Relaxed structures from a DFT study of CHNH adsorbed on Ni/Si-terminated NiSi(111)

They can include metastable forms and reference structures, such as a clean host or a free molecule. Learned potentials proposed many of the starting structures, and made any amorphous part.

A slab (CH2NNi42Si48), relaxed in rev-vdW-DF2 with the first 51 atoms held:
94
Lattice="12.2077 0 0 -3.6401 9.4845 0 0 0 25" pbc="T T F"
Si 10.925 0.632 6
Si 5.643 3.794 6
Si 0.36 6.955 6
Ni 10.224 2.833 6.214
Ni 4.942 5.995 6.214
Ni -0.341 9.156 6.214
Si 5.426 0.475 6.349
Si 0.144 3.637 6.349
Si 7.069 6.798 6.349
Si 1.746 1.488 6.425
Si 8.671 4.65 6.425
Si 3.389 7.811 6.425
Ni 3.874 2.291 6.56
Ni -1.409 5.453 6.56
Ni 5.516 8.614 6.56
Si 8.455 1.331 6.774
Si 3.172 4.492 6.774
Si -2.11 7.654 6.774
Ni 6.365 2.25 7.511
Ni 1.083 5.412 7.511
Ni 8.008 8.573 7.511
Ni -0.119 1.743 7.78
Ni 6.806 4.905 7.78
Ni 1.523 8.066 7.78
Si 9.998 2.662 8.517
Si 4.716 5.824 8.517
Si -0.567 8.985 8.517
Ni 2.372 1.702 8.731
Ni 9.297 4.863 8.731
Ni 4.015 8.025 8.731
Si 6.102 0.357 8.942
Si 4.499 2.505 8.866
Si 0.82 3.518 8.942
Si -0.783 5.667 8.866
Si 7.745 6.68 8.942
Si 6.142 8.828 8.866
Ni 8.229 1.16 9.077
Ni 2.947 4.321 9.077
Ni -2.336 7.483 9.077
Si 0.603 0.2 9.291
Si 7.528 3.361 9.291
Si 2.246 6.522 9.291
Ni 10.721 1.119 10.028
Ni 5.438 4.28 10.028
Ni 0.156 7.441 10.028
Ni 4.236 0.612 10.296
Ni -1.046 3.773 10.296
Ni 5.879 6.934 10.296
Si 2.147 1.531 11.033
Si 9.072 4.692 11.033
Si 3.789 7.854 11.033
Ni 6.718 0.554 11.221
Ni 1.447 3.74 11.243
Ni 8.362 6.865 11.232
Si 8.845 1.315 11.423
Si 3.585 4.508 11.417
Si -1.708 7.655 11.416
Si 5.183 2.364 11.487
Si -0.112 5.537 11.483
Si 6.809 8.68 11.503
Ni 7.323 3.164 11.59
Ni 2.014 6.328 11.592
Ni -3.253 9.479 11.577
Si -0.269 2.225 11.718
Si 6.581 5.391 11.788
Si 1.338 8.553 11.796
Ni 9.792 3.092 12.476
Ni -0.782 9.442 12.533
Ni 4.457 6.305 12.557
Ni 3.298 2.61 12.847
Ni -2.016 5.75 12.842
Ni 4.931 8.957 12.9
Si 8.164 6.56 13.633
Si 6.567 0.301 13.653
Ni 5.762 2.539 13.709
Si 1.265 3.418 13.652
Ni 7.372 8.809 13.745
Ni -0.363 1.754 13.844
Ni 0.39 5.614 13.756
Si 9.612 1.214 14.042
Si 7.869 3.417 13.95
Si 4.181 4.388 14.044
Ni 6.346 5.076 13.979
Si 2.535 6.334 13.952
Si -1.049 7.519 14.015
Ni 1.143 8.168 13.98
Si -2.68 9.387 13.956
Si 4.229 0.908 14.208
Si -1.183 4.005 14.198
Si 5.803 7.258 14.253
C 8.977 2.62 15.315
N 10.131 3.464 15.62
H 8.429 2.309 16.217
H 10.564 3.298 16.529

A slab (CH2NNi42Si48), relaxed in rev-vdW-DF2 with the first 51 atoms held:
94
Lattice="12.2077 0 0 -3.6401 9.4845 0 0 0 25" pbc="T T F"
Si 10.925 0.632 6
Si 5.643 3.794 6
Si 0.36 6.955 6
Ni 10.224 2.833 6.214
Ni 4.942 5.995 6.214
Ni -0.341 9.156 6.214
Si 5.426 0.475 6.349
Si 0.144 3.637 6.349
Si 7.069 6.798 6.349
Si 1.746 1.488 6.425
Si 8.671 4.65 6.425
Si 3.389 7.811 6.425
Ni 3.874 2.291 6.56
Ni -1.409 5.453 6.56
Ni 5.516 8.614 6.56
Si 8.455 1.331 6.774
Si 3.172 4.492 6.774
Si -2.11 7.654 6.774
Ni 6.365 2.25 7.511
Ni 1.083 5.412 7.511
Ni 8.008 8.573 7.511
Ni -0.119 1.743 7.78
Ni 6.806 4.905 7.78
Ni 1.523 8.066 7.78
Si 9.998 2.662 8.517
Si 4.716 5.824 8.517
Si -0.567 8.985 8.517
Ni 2.372 1.702 8.731
Ni 9.297 4.863 8.731
Ni 4.015 8.025 8.731
Si 6.102 0.357 8.942
Si 4.499 2.505 8.866
Si 0.82 3.518 8.942
Si -0.783 5.667 8.866
Si 7.745 6.68 8.942
Si 6.142 8.828 8.866
Ni 8.229 1.16 9.077
Ni 2.947 4.321 9.077
Ni -2.336 7.483 9.077
Si 0.603 0.2 9.291
Si 7.528 3.361 9.291
Si 2.246 6.522 9.291
Ni 10.721 1.119 10.028
Ni 5.438 4.28 10.028
Ni 0.156 7.441 10.028
Ni 4.236 0.612 10.296
Ni -1.046 3.773 10.296
Ni 5.879 6.934 10.296
Si 2.147 1.531 11.033
Si 9.072 4.692 11.033
Si 3.789 7.854 11.033
Ni 1.459 3.725 11.205
Ni 8.363 6.862 11.225
Ni 6.699 0.566 11.352
Si 8.846 1.35 11.419
Si 3.585 4.505 11.407
Si -1.71 7.639 11.411
Si 5.18 2.374 11.504
Si -0.113 5.516 11.507
Si 6.827 8.69 11.454
Ni 0.384 0.002 11.569
Ni 7.32 3.172 11.619
Ni 2.022 6.323 11.577
Si -0.277 2.231 11.773
Si 6.577 5.393 11.784
Si 1.291 8.526 11.794
Ni 9.816 3.14 12.508
Ni -0.818 9.442 12.502
Ni 4.457 6.29 12.563
Ni 3.276 2.619 12.844
Ni 4.951 8.915 12.804
Ni -2.012 5.765 12.878
Si 1.262 3.481 13.607
Si 8.163 6.622 13.616
Ni 0.404 5.702 13.748
Ni 7.372 8.843 13.7
Ni 5.703 2.513 13.762
Si 3.001 9.475 13.814
Si 9.574 1.19 13.947
Si 7.986 3.593 13.879
Si 0.936 0.027 13.951
Ni -0.471 1.868 13.961
Si 4.198 4.382 14.048
Ni 6.351 5.109 13.978
Si 2.54 6.353 13.956
Ni 1.123 8.203 14.018
Si -1.095 7.582 14.051
Si 4.094 0.895 14.162
Si -1.095 4.05 14.287
Si 5.795 7.297 14.26
N 6.912 1.387 14.985
C 8.229 2.031 15.04
H 6.442 1.313 15.893
H 8.568 2.235 16.066

A slab (CH2NNi42Si48), relaxed in rev-vdW-DF2 with the first 51 atoms held:
94
Lattice="12.2077 0 0 -3.6401 9.4845 0 0 0 25" pbc="T T F"
Si 10.925 0.632 6
Si 5.643 3.794 6
Si 0.36 6.955 6
Ni 10.224 2.833 6.214
Ni 4.942 5.995 6.214
Ni -0.341 9.156 6.214
Si 5.426 0.475 6.349
Si 0.144 3.637 6.349
Si 7.069 6.798 6.349
Si 1.746 1.488 6.425
Si 8.671 4.65 6.425
Si 3.389 7.811 6.425
Ni 3.874 2.291 6.56
Ni -1.409 5.453 6.56
Ni 5.516 8.614 6.56
Si 8.455 1.331 6.774
Si 3.172 4.492 6.774
Si -2.11 7.654 6.774
Ni 6.365 2.25 7.511
Ni 1.083 5.412 7.511
Ni 8.008 8.573 7.511
Ni -0.119 1.743 7.78
Ni 6.806 4.905 7.78
Ni 1.523 8.066 7.78
Si 9.998 2.662 8.517
Si 4.716 5.824 8.517
Si -0.567 8.985 8.517
Ni 2.372 1.702 8.731
Ni 9.297 4.863 8.731
Ni 4.015 8.025 8.731
Si 6.102 0.357 8.942
Si 4.499 2.505 8.866
Si 0.82 3.518 8.942
Si -0.783 5.667 8.866
Si 7.745 6.68 8.942
Si 6.142 8.828 8.866
Ni 8.229 1.16 9.077
Ni 2.947 4.321 9.077
Ni -2.336 7.483 9.077
Si 0.603 0.2 9.291
Si 7.528 3.361 9.291
Si 2.246 6.522 9.291
Ni 10.721 1.119 10.028
Ni 5.438 4.28 10.028
Ni 0.156 7.441 10.028
Ni 4.236 0.612 10.296
Ni -1.046 3.773 10.296
Ni 5.879 6.934 10.296
Si 2.147 1.531 11.033
Si 9.072 4.692 11.033
Si 3.789 7.854 11.033
Ni 6.721 0.567 11.24
Ni 8.378 6.883 11.213
Ni 1.42 3.728 11.278
Si 8.854 1.346 11.403
Si 3.57 4.482 11.417
Si -1.696 7.682 11.414
Si 5.186 2.365 11.522
Si -0.113 5.546 11.461
Si 6.823 8.688 11.467
Ni 0.386 0.002 11.568
Ni 7.319 3.184 11.583
Ni 2.023 6.327 11.586
Si -0.313 2.216 11.781
Si 6.611 5.394 11.771
Si 1.328 8.55 11.79
Ni 4.482 6.277 12.527
Ni 9.736 3.13 12.585
Ni -0.785 9.471 12.557
Ni -1.998 5.792 12.815
Ni 4.938 8.889 12.816
Ni 3.302 2.607 12.887
Si 6.586 0.269 13.634
Si 8.196 6.598 13.601
Si 1.232 3.407 13.687
Ni 0.434 5.648 13.697
Ni 7.379 8.823 13.694
Ni 5.801 2.527 13.773
Si 0.939 0.034 13.929
Si 9.496 1.167 13.95
Ni 6.415 5.024 13.943
Si 2.575 6.33 13.937
Ni -0.509 1.834 13.96
Si 4.225 4.394 14.046
Si -1.048 7.546 14.013
Ni 1.161 8.169 13.979
Si 7.958 3.253 14.107
Si 4.246 0.907 14.238
Si -1.165 4.102 14.223
Si 5.843 7.212 14.22
N 8.779 3.705 15.714
C 10.055 4.04 15.815
H 8.214 3.683 16.57
H 10.444 4.268 16.815
